Relaxed structures from a DFT study of interstitial C near the interface of SiO2 on the polar faces of 4H-SiC

They can include metastable forms and reference structures, such as a clean host or a free molecule. Learned potentials proposed many of the starting structures, and made any amorphous part.

A periodic cell (C92H8O63Si120, charge -2), relaxed in r2SCAN:
283
Lattice="11.0972 0 0 -0.4268 11.089 0 -0.8096 0.6209 25.9901" pbc="T T T"
C 4.064 4.636 0.496
C 4.932 1.637 0.643
C 3.175 7.623 0.622
C 7.963 1.033 0.725
C 7.043 3.877 0.737
C 0.971 5.296 0.716
C 6.165 6.861 0.674
C 8.278 9.02 0.696
C 10.854 0.105 0.76
C 1.892 2.379 0.762
C 10.018 3.045 0.771
C 9.182 6.06 0.809
C 0.188 8.283 0.805
C 5.304 9.823 0.759
C 2.32 10.555 0.759
Si 3.63 2.906 1.25
Si 2.748 5.849 1.18
Si 6.602 2.173 1.344
Si 5.758 5.124 1.282
Si 4.891 8.088 1.329
Si 7.031 10.316 1.272
Si 1.465 0.659 1.387
Si 0.608 3.575 1.387
Si 8.735 4.308 1.386
Si -0.226 6.576 1.439
Si 7.85 7.312 1.356
Si 1.903 8.809 1.361
Si 9.986 9.491 1.382
Si 4.038 11.043 1.369
Si 9.632 1.36 1.491
C 5.75 5.113 3.143
C 2.712 5.834 3.094
C 6.596 2.145 3.222
C 3.623 2.909 3.169
C 7.871 7.313 3.233
C 4.896 8.07 3.181
C 1.909 8.8 3.242
C 7.035 10.305 3.186
C 4.033 11.037 3.238
C 1.469 0.666 3.261
C 9.6 1.378 3.322
C 0.61 3.6 3.253
C 8.734 4.343 3.253
C -0.237 6.566 3.282
C 9.999 9.514 3.258
Si 2.336 4.137 3.84
Si 7.422 5.58 3.843
Si 6.573 8.558 3.83
Si 6.169 0.424 3.856
Si 3.189 1.19 3.861
Si 0.206 1.893 3.918
Si 8.293 2.622 3.884
Si 5.317 3.41 3.855
Si 10.439 4.836 3.887
Si 4.386 6.314 3.873
Si 1.494 7.065 3.876
Si 9.569 7.793 3.889
Si 3.619 9.286 3.89
Si 0.622 10.019 3.886
Si 8.722 10.743 3.893
C 4.452 5.573 5.574
C 3.997 7.01 5.598
C 5.37 3.222 5.749
C 2.239 4.103 5.729
C 7.471 5.564 5.747
C 1.355 7.076 5.749
C 6.582 8.571 5.74
C 6.181 0.375 5.755
C 3.157 1.235 5.761
C 0.173 1.875 5.794
C 8.305 2.61 5.771
C 10.422 4.833 5.768
C 9.525 7.808 5.771
C 3.547 9.481 5.772
C 0.601 10.031 5.777
C 8.717 10.75 5.777
Si 2.751 5.866 6.325
Si 1.474 0.671 6.39
Si 9.576 1.379 6.382
Si 6.615 2.061 6.38
Si 3.6 2.957 6.359
Si 0.603 3.607 6.37
Si 8.737 4.342 6.368
Si 5.826 4.919 6.384
Si -0.283 6.577 6.363
Si 7.821 7.311 6.357
Si 4.837 8.29 6.401
Si 1.899 8.78 6.367
Si 9.997 9.523 6.388
Si 7.022 10.259 6.389
Si 4.008 11.12 6.389
C 7.859 7.331 8.243
C 1.48 0.676 8.293
C 9.581 1.389 8.266
C 6.597 2.117 8.278
C 3.616 2.903 8.28
C 0.637 3.627 8.262
C 8.737 4.348 8.261
C 5.759 5.099 8.269
C 2.769 5.854 8.259
C -0.229 6.58 8.252
C 4.898 8.107 8.295
C 1.904 8.803 8.276
C 10.009 9.535 8.285
C 7.021 10.284 8.296
C 4.037 11.05 8.301
Si 9.157 6.11 8.828
Si 7.883 0.915 8.924
Si 4.885 1.673 8.936
Si 1.916 2.413 8.909
Si 10.044 3.106 8.853
Si 7.008 3.849 8.857
Si 4.038 4.626 8.882
Si 1.064 5.355 8.881
Si 6.163 6.838 8.871
Si 3.192 7.573 8.88
Si 0.199 8.299 8.888
Si 8.296 9.043 8.899
Si 5.314 9.811 8.937
Si 2.334 10.529 8.903
Si -0.659 11.265 8.902
C 10.054 3.097 10.724
C 6.993 3.845 10.713
C 9.159 6.12 10.687
C 7.885 0.924 10.844
C 1.912 2.415 10.832
C 4.042 4.619 10.82
C 1.056 5.349 10.814
C 6.165 6.836 10.789
C 3.195 7.577 10.817
C 0.195 8.3 10.794
C 8.297 9.047 10.808
C 5.314 9.802 10.847
C 2.33 10.531 10.807
C -0.663 11.277 10.807
C 4.884 1.664 10.88
Si 8.737 4.356 11.114
Si 1.477 0.682 11.408
Si 0.611 3.629 11.448
Si 5.771 5.098 11.387
Si 2.769 5.853 11.441
Si -0.255 6.565 11.39
Si 7.879 7.302 11.389
Si 1.901 8.803 11.411
Si 10.016 9.545 11.397
Si 9.593 1.428 11.456
Si 6.61 2.166 11.46
Si 3.605 2.915 11.492
Si 4.9 8.068 11.455
Si 7.025 10.284 11.45
Si 4.022 11.011 11.481
C 8.744 4.343 12.842
C 1.48 0.684 13.276
C 5.817 5.086 13.282
C -0.282 6.539 13.306
C 7.901 7.276 13.298
C 1.881 8.803 13.299
C 10.019 9.563 13.278
C 7.025 10.284 13.347
C 9.588 1.457 13.448
C 6.623 2.18 13.404
C 0.569 3.633 13.419
C 2.785 5.866 13.363
C 4.92 8.061 13.417
C 4.02 10.989 13.413
C 3.585 2.929 13.472
Si 7.638 5.444 13.809
Si 8.36 2.884 13.896
Si 10.201 4.8 13.862
Si 4.553 6.305 13.925
Si 1.424 7.079 13.896
Si 9.599 7.819 13.854
Si 0.621 10.05 13.89
Si 8.734 10.783 13.941
Si 6.17 0.431 13.972
Si 3.165 1.157 13.968
Si 0.229 1.882 13.998
Si 5.349 3.418 13.969
Si 2.251 4.203 14.042
Si 6.662 8.53 13.973
Si 3.558 9.223 14.033
C 8.724 4.414 15.166
H 1.266 7.153 15.345
O 9.541 7.951 15.493
O 0.675 10.217 15.545
O 6.055 0.429 15.595
O 2.96 1.038 15.607
O 5.506 3.627 15.611
O 4.781 6.17 15.566
O 6.987 8.569 15.615
O 8.739 10.526 15.581
O 0.43 1.667 15.669
O 2.001 4.487 15.669
O 3.327 8.954 15.662
Si 8.488 9.013 16.137
Si 1.534 0.552 16.226
H 8.704 4.457 16.252
Si 5.182 4.921 16.526
Si 6.213 0.754 17.15
H 10.389 1.744 17.081
Si 2.399 5.139 17.102
O 2.44 6.756 17.114
Si 3.078 8.252 17.113
O 7.436 1.794 17.324
O 3.88 4.579 17.429
O 4.875 1.464 17.748
O 6.272 5.289 17.661
O 8.752 8.964 17.709
O 4.54 8.184 17.793
O 1.224 11.509 17.832
O 10.007 1.537 17.947
O 6.072 10.419 17.886
O 2.093 9.11 18.077
O 1.496 4.587 18.329
Si 8.6 2.157 18.387
O 8.717 3.779 18.526
Si 5.571 9.074 18.645
O 8.942 6.487 18.705
Si 8.386 7.995 18.943
Si 1.476 10.332 18.945
Si 4.548 2.22 19.148
O 6.774 8.075 19.055
O 2.986 2.608 19.285
Si 5.876 5.044 19.254
O 5.483 3.488 19.418
Si 8.696 5.082 19.491
Si 1.876 3.714 19.657
H 4.827 5.939 19.731
O 0.06 10.02 19.651
O 8.157 1.451 19.775
O 4.837 9.554 19.988
O 7.22 5.237 20.139
O 0.518 3.007 20.191
O 2.499 10.678 20.176
O 4.964 1.165 20.289
O 9.044 8.594 20.277
O 9.796 4.877 20.647
Si 4.053 10.771 20.684
Si 10.09 9.695 20.825
O 2.428 4.663 20.876
Si 8.661 1.17 21.283
Si -0.52 3.61 21.3
O 9.25 10.992 21.305
O 9.516 2.482 21.717
O 1.038 6.7 21.749
O -0.232 9.025 22.074
O 7.339 0.94 22.201
Si 1.652 5.258 22.184
O 4.52 10.678 22.228
O 0.413 4.219 22.493
Si 0.189 7.636 22.771
Si 5.62 11.533 23.084
O 9.955 6.796 23.197
O 2.534 5.522 23.504
O 5.215 1.583 23.829
O 1.145 7.917 24.043
O 8.842 4.447 24.077
O 4.085 3.7 24.203
O 9.776 2.025 24.305
O 5.076 5.991 24.283
O 3.932 8.179 24.251
O 6.672 8.255 24.252
O 2.38 10.111 24.324
O 8.709 10.376 24.323
O 6.17 10.656 24.3
O 0.003 11.232 24.329
O 2.624 1.572 24.359
Si 9.577 5.872 24.473
Si 3.679 5.178 24.618
Si 4.066 2.212 24.763
Si 5.321 7.512 24.813
Si 2.445 8.559 24.779
Si 7.319 9.666 24.841
Si 1.501 11.312 24.916
Si 9.637 11.621 24.895
Si 8.807 3.114 25.044
O 7.461 2.122 25.308
O -0.104 5.671 25.27
O 8.519 6.745 25.341
H 6.283 4.463 25.635
H 1.005 3.01 25.657
H -0.636 8.86 25.7
H 4.459 10.479 25.659

A periodic cell (C92H8O63Si120, charge -1, net moment 1 μB), relaxed in r2SCAN:
283
Lattice="11.0972 0 0 -0.4268 11.089 0 -0.8096 0.6209 25.9901" pbc="T T T"
C 4.077 4.62 0.453
C 4.95 1.629 0.632
C 6.176 6.849 0.646
C 3.182 7.618 0.588
C 7.992 1.006 0.723
C 7.098 3.835 0.66
C 0.986 5.284 0.691
C 8.293 9.003 0.684
C 5.324 9.816 0.747
C 2.337 10.546 0.747
C 10.873 0.091 0.752
C 1.911 2.367 0.751
C 10.051 3.026 0.772
C 9.198 6.045 0.802
C 0.199 8.272 0.794
Si 2.757 5.843 1.121
Si 3.648 2.896 1.224
Si 5.808 5.07 1.167
Si 6.631 2.151 1.317
Si 7.86 7.298 1.339
Si 4.89 8.086 1.285
Si 1.913 8.802 1.335
Si 7.051 10.295 1.27
Si 1.481 0.648 1.373
Si 0.637 3.566 1.383
Si 8.766 4.287 1.366
Si -0.209 6.565 1.423
Si 9.998 9.479 1.37
Si 4.054 11.035 1.353
Si 9.658 1.343 1.49
C 5.833 5.01 3.003
C 2.754 5.848 3.049
C 6.627 2.117 3.206
C 3.64 2.9 3.154
C 8.768 4.326 3.239
C 7.873 7.299 3.224
C 4.869 8.063 3.154
C 1.91 8.8 3.228
C 7.041 10.272 3.19
C 4.047 11.03 3.23
C 1.486 0.66 3.254
C 9.627 1.365 3.324
C 0.659 3.605 3.262
C -0.216 6.558 3.276
C 10.007 9.504 3.252
Si 4.553 6.235 3.586
Si 6.19 0.405 3.846
Si 3.201 1.185 3.849
Si 5.343 3.374 3.804
Si 2.395 4.161 3.828
Si 7.447 5.562 3.819
Si 1.51 7.063 3.838
Si 6.56 8.518 3.842
Si 0.233 1.894 3.914
Si 8.321 2.611 3.875
Si 10.468 4.827 3.88
Si 9.575 7.786 3.88
Si 3.616 9.294 3.855
Si 0.624 10.02 3.875
Si 8.729 10.729 3.892
C 4.836 5.934 5.251
C 6.184 0.378 5.748
C 5.383 3.257 5.722
C 7.558 5.533 5.727
C 1.384 7.115 5.744
C 3.177 1.224 5.756
C 0.212 1.903 5.795
C 8.326 2.604 5.765
C 2.365 4.177 5.756
C 10.48 4.838 5.766
C 9.535 7.811 5.767
C 6.547 8.542 5.755
C 3.56 9.416 5.758
C 0.602 10.048 5.774
C 8.72 10.744 5.779
C 4.078 6.727 6.122
Si 5.875 4.961 6.274
Si 1.486 0.683 6.399
Si 9.594 1.382 6.383
Si 6.627 2.072 6.375
Si 3.644 2.934 6.373
Si 0.664 3.632 6.386
Si 8.791 4.325 6.371
Si -0.277 6.588 6.369
Si 7.826 7.293 6.352
Si 1.883 8.823 6.383
Si 9.997 9.526 6.396
Si 7.016 10.254 6.397
Si 4.024 11.091 6.387
Si 2.571 5.897 6.508
Si 4.833 8.272 6.497
C 5.709 5.128 8.19
C 7.842 7.335 8.24
C 1.475 0.683 8.299
C 9.578 1.393 8.264
C 6.587 2.127 8.268
C 3.611 2.908 8.286
C 0.633 3.634 8.277
C 8.732 4.354 8.259
C -0.243 6.588 8.261
C 1.892 8.813 8.288
C 10 9.54 8.289
C 7.01 10.292 8.303
C 4.028 11.054 8.301
C 2.68 5.853 8.386
C 4.875 8.148 8.373
Si 6.981 3.871 8.827
Si 9.138 6.12 8.835
Si 7.877 0.926 8.925
Si 4.878 1.678 8.943
Si 1.907 2.416 8.928
Si 10.033 3.106 8.863
Si 4.013 4.633 8.906
Si 6.139 6.852 8.876
Si 0.182 8.307 8.909
Si 8.283 9.05 8.909
Si 2.326 10.54 8.923
Si -0.667 11.271 8.914
Si 1.002 5.348 8.968
Si 3.166 7.592 8.952
Si 5.307 9.838 8.98
C 10.036 3.103 10.73
C 6.967 3.866 10.69
C 9.14 6.132 10.691
C 7.871 0.937 10.844
C 1.896 2.425 10.845
C 4.024 4.63 10.831
C 6.146 6.843 10.792
C 0.178 8.306 10.81
C 8.28 9.057 10.814
C 2.317 10.54 10.821
C -0.678 11.284 10.814
C 4.868 1.672 10.882
C 1.014 5.35 10.87
C 3.171 7.589 10.857
C 5.301 9.822 10.875
Si 8.715 4.365 11.113
Si 1.461 0.69 11.425
Si 5.753 5.109 11.398
Si -0.285 6.575 11.425
Si 7.86 7.311 11.4
Si 1.878 8.817 11.441
Si 9.999 9.554 11.413
Si 9.576 1.436 11.468
Si 6.594 2.181 11.458
Si 3.589 2.922 11.507
Si 0.584 3.629 11.482
Si 2.743 5.859 11.469
Si 4.886 8.081 11.478
Si 7.013 10.299 11.467
Si 4.007 11.024 11.504
C 8.721 4.351 12.842
C 1.461 0.692 13.289
C 5.798 5.095 13.286
C -0.307 6.55 13.33
C 7.881 7.286 13.306
C 1.859 8.813 13.32
C 10 9.573 13.29
C 6.604 2.192 13.4
C 0.547 3.636 13.438
C 2.766 5.873 13.381
C 4.903 8.071 13.429
C 7.01 10.295 13.358
C 4.001 11 13.427
C 9.57 1.466 13.455
C 3.567 2.937 13.479
Si 7.618 5.452 13.816
Si 8.339 2.892 13.9
Si 10.176 4.806 13.873
Si 4.537 6.313 13.94
Si 1.403 7.087 13.919
Si 9.576 7.831 13.874
Si 0.601 10.06 13.909
Si 6.154 0.443 13.981
Si 3.147 1.166 13.984
Si 0.209 1.887 14.017
Si 5.332 3.427 13.977
Si 6.645 8.542 13.987
Si 8.715 10.793 13.957
Si 2.232 4.209 14.058
Si 3.54 9.233 14.051
C 8.699 4.42 15.168
H 1.247 7.159 15.367
O 9.518 7.964 15.508
O 6.043 0.443 15.6
O 2.941 1.05 15.62
O 5.493 3.635 15.615
O 4.773 6.175 15.575
O 6.97 8.583 15.625
O 0.657 10.227 15.56
O 8.722 10.539 15.593
O 0.411 1.673 15.682
O 1.983 4.491 15.679
O 3.312 8.959 15.674
Si 1.518 0.561 16.245
Si 8.468 9.028 16.156
H 8.678 4.462 16.254
Si 5.169 4.925 16.538
H 10.383 1.757 17.092
Si 2.384 5.143 17.112
O 2.428 6.76 17.122
Si 3.067 8.255 17.128
Si 6.207 0.759 17.158
O 7.432 1.798 17.323
O 3.865 4.582 17.434
O 6.26 5.291 17.671
O 8.735 8.978 17.726
O 1.64 0.427 17.847
O 4.87 1.467 17.757
O 4.532 8.185 17.798
O 6.065 10.419 17.885
O 10.001 1.544 17.957
O 2.085 9.116 18.087
O 1.475 4.583 18.329
Si 8.591 2.164 18.389
O 8.706 3.786 18.524
O 8.93 6.494 18.707
Si 5.561 9.078 18.65
Si 8.372 8 18.955
Si 1.465 10.335 18.957
O 6.76 8.077 19.065
Si 4.538 2.224 19.155
O 2.973 2.603 19.278
Si 5.867 5.049 19.266
O 5.468 3.494 19.428
Si 8.687 5.088 19.491
Si 1.862 3.705 19.65
H 4.82 5.947 19.741
O 0.047 10.017 19.651
O 8.145 1.458 19.776
O 4.824 9.562 19.989
O 7.213 5.239 20.147
O 0.507 2.999 20.193
O 2.484 10.681 20.191
O 4.95 1.172 20.301
O 9.029 8.596 20.291
O 9.791 4.88 20.643
Si 4.04 10.776 20.689
Si 10.079 9.699 20.826
O 2.421 4.658 20.862
Si 8.657 1.175 21.279
Si -0.53 3.611 21.295
O 9.248 11.001 21.307
O 9.502 2.49 21.722
O 1.032 6.704 21.73
O -0.241 9.03 22.077
O 7.34 0.934 22.203
Si 1.643 5.26 22.161
O 4.511 10.678 22.233
O 0.406 4.225 22.487
Si 0.184 7.636 22.752
Si 5.626 11.522 23.078
O 9.955 6.79 23.188
O 2.538 5.525 23.475
O 5.241 1.573 23.847
O 1.147 7.913 24.025
O 8.842 4.434 24.084
O 4.092 3.688 24.172
O 3.944 8.172 24.223
O 6.694 8.241 24.229
O 9.821 2.022 24.298
O 5.085 5.982 24.264
O 2.401 10.109 24.305
O 8.72 10.37 24.315
O 6.174 10.635 24.291
O 0.017 11.207 24.323
O 2.632 1.569 24.353
Si 9.582 5.861 24.457
Si 3.683 5.168 24.573
Si 4.077 2.206 24.747
Si 2.454 8.554 24.741
Si 5.335 7.508 24.777
Si 7.332 9.654 24.823
Si 1.515 11.304 24.898
Si 9.655 11.611 24.882
Si 8.842 3.095 25.04
O 7.517 2.072 25.31
O -0.101 5.644 25.255
O 8.539 6.745 25.337
H 1.013 3.002 25.647
H 6.38 4.379 25.563
H 4.491 10.483 25.647
H -0.63 8.849 25.689

A periodic cell (C92H8O63Si120, charge -1, net moment 1 μB), relaxed in r2SCAN:
283
Lattice="11.0972 0 0 -0.4268 11.089 0 -0.8096 0.6209 25.9901" pbc="T T T"
C 4.084 4.623 0.483
C 4.946 1.629 0.615
C 6.213 6.815 0.617
C 3.188 7.608 0.582
C 10.864 0.093 0.75
C 7.976 1.019 0.727
C 0.995 5.286 0.721
C 8.286 9.005 0.68
C 5.316 9.804 0.733
C 2.325 10.549 0.719
C 1.903 2.368 0.751
C 10.035 3.031 0.777
C 7.058 3.859 0.76
C 9.21 6.042 0.808
C 0.186 8.267 0.765
Si 3.643 2.889 1.224
Si 2.777 5.847 1.158
Si 4.935 8.037 1.228
Si 6.609 2.15 1.342
Si 5.769 5.106 1.269
Si 7.879 7.292 1.332
Si 1.896 8.806 1.297
Si 7.038 10.298 1.26
Si 4.041 11.038 1.324
Si 1.475 0.645 1.37
Si 0.625 3.565 1.38
Si 8.758 4.295 1.386
Si -0.201 6.57 1.433
Si 9.992 9.479 1.365
Si 9.646 1.344 1.489
C 4.976 7.977 3.05
C 2.771 5.844 3.116
C 6.599 2.112 3.231
C 3.63 2.894 3.152
C 5.758 5.077 3.169
C 7.909 7.29 3.213
C 1.91 8.814 3.172
C 10.003 9.508 3.246
C 7.031 10.289 3.182
C 4.022 11.028 3.186
C 1.47 0.664 3.255
C 9.608 1.37 3.324
C 0.634 3.602 3.257
C 8.757 4.331 3.257
C -0.185 6.566 3.287
Si 3.708 9.206 3.655
Si 3.189 1.17 3.846
Si 5.326 3.362 3.829
Si 2.355 4.133 3.814
Si 7.459 5.572 3.84
Si 4.482 6.324 3.79
Si 6.605 8.538 3.808
Si 6.138 0.377 3.866
Si 0.213 1.89 3.916
Si 8.299 2.608 3.884
Si 10.465 4.841 3.887
Si 1.545 7.105 3.856
Si 9.604 7.787 3.878
Si 0.627 10.019 3.87
Si 8.718 10.733 3.891
C 4.01 8.919 5.319
C 5.326 3.341 5.738
C 2.333 4.182 5.731
C 7.472 5.565 5.741
C 4.524 6.22 5.707
C 6.715 8.498 5.718
C 6.119 0.395 5.772
C 3.129 1.297 5.753
C 0.178 1.918 5.794
C 8.291 2.62 5.77
C 10.452 4.855 5.771
C 1.513 7.125 5.766
C 9.624 7.795 5.767
C 0.495 10.077 5.77
C 8.667 10.76 5.776
C 3.184 9.713 6.122
Si 5.043 7.911 6.295
Si 1.452 0.695 6.395
Si 9.563 1.39 6.383
Si 6.584 2.113 6.381
Si 3.597 2.964 6.382
Si 0.643 3.644 6.378
Si 8.742 4.346 6.37
Si 5.771 5.043 6.357
Si 2.793 5.889 6.37
Si -0.192 6.581 6.376
Si 7.933 7.287 6.361
Si 9.94 9.543 6.397
Si 6.971 10.243 6.383
Si 1.698 8.853 6.504
Si 3.973 11.238 6.504
C 7.865 7.326 8.247
C 4.873 8.077 8.22
C 1.465 0.685 8.298
C 9.566 1.395 8.265
C 6.578 2.137 8.276
C 3.608 2.917 8.299
C 0.641 3.639 8.266
C 8.732 4.357 8.257
C 5.733 5.11 8.252
C 2.758 5.862 8.28
C -0.222 6.586 8.265
C 9.98 9.54 8.297
C 6.995 10.28 8.287
C 1.83 8.805 8.378
C 4.025 11.099 8.385
Si 9.158 6.111 8.841
Si 7.861 0.92 8.919
Si 1.906 2.417 8.93
Si 10.036 3.11 8.857
Si 6.996 3.864 8.851
Si 4.03 4.633 8.923
Si 1.051 5.36 8.915
Si 6.154 6.841 8.879
Si 3.17 7.588 8.903
Si 8.273 9.049 8.91
Si 5.287 9.803 8.908
Si 2.31 10.545 8.946
Si -0.679 11.271 8.915
Si 4.881 1.702 8.994
Si 0.148 8.301 8.957
C 10.042 3.104 10.726
C 6.979 3.86 10.708
C 9.15 6.124 10.696
C 7.864 0.932 10.84
C 1.899 2.423 10.847
C 4.028 4.63 10.839
C 1.042 5.357 10.835
C 6.152 6.844 10.789
C 3.18 7.586 10.827
C 0.157 8.301 10.841
C 8.276 9.055 10.813
C 5.291 9.796 10.83
C 2.307 10.543 10.835
C -0.681 11.282 10.816
C 4.873 1.685 10.914
Si 8.724 4.362 11.124
Si 1.457 0.69 11.43
Si 5.761 5.107 11.4
Si -0.275 6.567 11.426
Si 7.867 7.309 11.399
Si 1.877 8.812 11.433
Si 9.989 9.555 11.424
Si 7.001 10.288 11.45
Si 9.574 1.434 11.465
Si 6.6 2.18 11.476
Si 3.589 2.925 11.523
Si 0.595 3.634 11.469
Si 2.754 5.864 11.464
Si 4.886 8.075 11.468
Si 4.008 11.016 11.491
C 8.729 4.347 12.851
C 1.462 0.691 13.291
C 5.804 5.093 13.288
C -0.299 6.541 13.331
C 7.886 7.282 13.303
C 1.863 8.808 13.315
C 9.998 9.573 13.296
C 7.005 10.291 13.345
C 6.612 2.188 13.413
C 0.553 3.638 13.431
C 2.77 5.874 13.378
C 4.905 8.067 13.42
C 4.007 10.994 13.419
C 9.571 1.464 13.454
C 3.569 2.938 13.489
Si 7.624 5.449 13.819
Si 8.345 2.89 13.91
Si 10.183 4.803 13.88
Si 4.541 6.312 13.938
Si 1.408 7.086 13.919
Si 9.58 7.826 13.872
Si 0.603 10.057 13.908
Si 6.155 0.437 13.981
Si 3.151 1.161 13.981
Si 0.212 1.887 14.013
Si 5.336 3.426 13.982
Si 6.646 8.538 13.979
Si 3.543 9.229 14.045
Si 8.712 10.791 13.953
Si 2.234 4.21 14.06
C 8.707 4.419 15.176
H 1.251 7.161 15.367
O 9.518 7.96 15.506
O 6.044 0.431 15.6
O 2.948 1.039 15.617
O 5.499 3.637 15.619
O 4.775 6.177 15.573
O 6.968 8.576 15.618
O 0.658 10.224 15.559
O 8.71 10.536 15.59
O 0.419 1.675 15.68
O 1.981 4.495 15.681
O 3.317 8.956 15.668
Si 1.522 0.558 16.242
Si 8.465 9.023 16.151
H 8.685 4.462 16.262
Si 5.173 4.928 16.539
H 10.39 1.759 17.089
Si 2.387 5.144 17.115
O 2.43 6.761 17.121
Si 3.072 8.255 17.123
Si 6.212 0.752 17.157
O 7.437 1.792 17.32
O 3.869 4.583 17.433
O 6.263 5.295 17.672
O 8.733 8.973 17.72
O 1.643 0.428 17.844
O 4.876 1.461 17.756
O 4.538 8.181 17.791
O 6.073 10.414 17.886
O 10.007 1.542 17.953
O 2.093 9.119 18.083
O 1.486 4.588 18.34
Si 8.596 2.161 18.386
O 8.71 3.783 18.523
Si 5.565 9.072 18.648
O 8.936 6.49 18.706
Si 8.375 7.995 18.952
Si 1.47 10.335 18.953
O 6.763 8.07 19.065
Si 4.546 2.22 19.153
O 2.982 2.603 19.279
Si 5.873 5.046 19.267
O 5.48 3.489 19.422
Si 8.693 5.084 19.491
O 0.052 10.014 19.645
Si 1.873 3.704 19.658
H 4.824 5.939 19.746
O 8.152 1.454 19.773
O 4.824 9.556 19.984
O 7.22 5.236 20.148
O 0.518 2.998 20.197
O 2.487 10.682 20.188
O 4.958 1.167 20.299
O 9.032 8.594 20.286
O 9.798 4.876 20.644
Si 4.044 10.771 20.685
Si 10.084 9.695 20.82
O 2.435 4.648 20.878
Si 8.664 1.171 21.276
Si -0.522 3.609 21.298
O 9.255 10.997 21.304
O 9.511 2.485 21.722
O 1.042 6.694 21.726
O -0.235 9.023 22.068
O 7.346 0.93 22.198
Si 1.651 5.254 22.172
O 4.518 10.67 22.228
O 0.41 4.221 22.493
Si 0.195 7.631 22.745
Si 5.628 11.521 23.07
O 9.971 6.785 23.194
O 2.531 5.528 23.497
O 5.239 1.58 23.824
O 1.159 7.908 24.013
O 8.858 4.441 24.088
O 4.077 3.689 24.174
O 5.095 5.961 24.239
O 3.961 8.16 24.233
O 6.704 8.24 24.212
O 2.636 1.562 24.33
O 9.786 2.019 24.304
O 2.4 10.099 24.298
O 8.719 10.368 24.312
O 6.175 10.642 24.291
O 0.009 11.222 24.302
Si 9.605 5.862 24.469
Si 3.688 5.17 24.585
Si 4.076 2.203 24.733
Si 2.464 8.543 24.735
Si 5.36 7.479 24.759
Si 7.33 9.654 24.817
Si 1.511 11.301 24.876
Si 9.649 11.611 24.878
Si 8.82 3.105 25.043
O 7.47 2.119 25.316
O -0.076 5.662 25.276
O 8.552 6.736 25.344
H 1.007 3.001 25.646
H 4.486 10.476 25.632
H 6.288 4.458 25.656
H -0.679 8.828 25.662
